Relaxed surfaces of TaGa2 (Cmcm)

Miller indices refer to the conventional cell with roughly a = 3.8 Å, b = 13.7 Å, c = 3.8 Å. A slab's termination, or an adsorbate's site, needn't be the most stable one. Unless it was free, the lattice is the bulk crystal's, which may come from another functional.

A (010) slab with Ga4 beyond the crystal's formula (Ga8Ta2), relaxed in r2SCAN:
10
Lattice="3.7176 0 0 0 3.8019 0 0 0 24.1641" pbc="T T F"
Ga 0.929 0 7.608
Ga 2.788 1.901 7.605
Ga 0.929 1.901 9.733
Ta 2.788 0 9.931
Ga 0.929 0 12.086
Ga 2.788 1.901 12.078
Ta 0.929 1.901 14.233
Ga 2.788 0 14.431
Ga 0.929 0 16.559
Ga 2.788 1.901 16.557

A (010) slab with Ga10 beyond the crystal's formula (Ga18Ta4), relaxed in r2SCAN:
22
Lattice="3.8019 0 0 0 7.4352 0 0 0 30.3528" pbc="T T F"
Ga 1.555 1.014 9.541
Ga 1.555 4.571 9.536
Ga 3.456 6.511 9.597
Ga 1.555 2.791 11.692
Ga 3.456 0.911 11.81
Ga 3.456 4.675 11.815
Ga 1.555 6.512 11.834
Ta 3.456 2.796 13.791
Ta 3.456 6.501 13.897
Ga 1.555 0.945 14.276
Ga 1.555 4.635 14.294
Ga 1.555 2.801 16.059
Ga 1.555 6.49 16.077
Ta 3.456 0.934 16.456
Ta 3.456 4.639 16.562
Ga 1.555 0.924 18.519
Ga 3.456 2.76 18.537
Ga 3.456 6.524 18.543
Ga 1.555 4.645 18.66
Ga 3.456 0.924 20.756
Ga 1.555 2.864 20.816
Ga 1.555 6.422 20.812

A (010) slab with Ga2 beyond the crystal's formula (Ga10Ta4), relaxed in r2SCAN:
14
Lattice="3.7176 0 0 0 3.8019 0 0 0 28.5506" pbc="T T F"
Ga 0.929 0 7.592
Ga 2.788 1.901 7.558
Ta 0.929 1.901 9.6
Ga 2.788 0 9.968
Ga 0.929 0 11.818
Ta 2.788 1.901 12.123
Ga 0.929 1.901 14.242
Ga 2.788 0 14.309
Ta 0.929 0 16.428
Ga 2.788 1.901 16.733
Ga 0.929 1.901 18.582
Ta 2.788 0 18.951
Ga 0.929 0 20.993
Ga 2.788 1.901 20.958

A (010) slab with Ga6 beyond the crystal's formula (Ga14Ta4), relaxed in r2SCAN:
18
Lattice="3.8019 0 0 0 7.4352 0 0 0 26.6302" pbc="T T F"
Ga 0 2.821 8.244
Ga 0 0.837 9.937
Ga 0 4.778 9.967
Ga 1.901 6.532 10.007
Ga 1.901 2.803 10.067
Ta 0 2.81 12.027
Ta 0 6.513 12.138
Ga 1.901 0.934 12.326
Ga 1.901 4.663 12.388
Ga 1.901 2.772 14.242
Ga 1.901 6.502 14.304
Ta 0 0.922 14.492
Ta 0 4.625 14.603
Ga 1.901 0.903 16.623
Ga 1.901 4.632 16.563
Ga 0 2.657 16.663
Ga 0 6.598 16.693
Ga 0 4.615 18.386
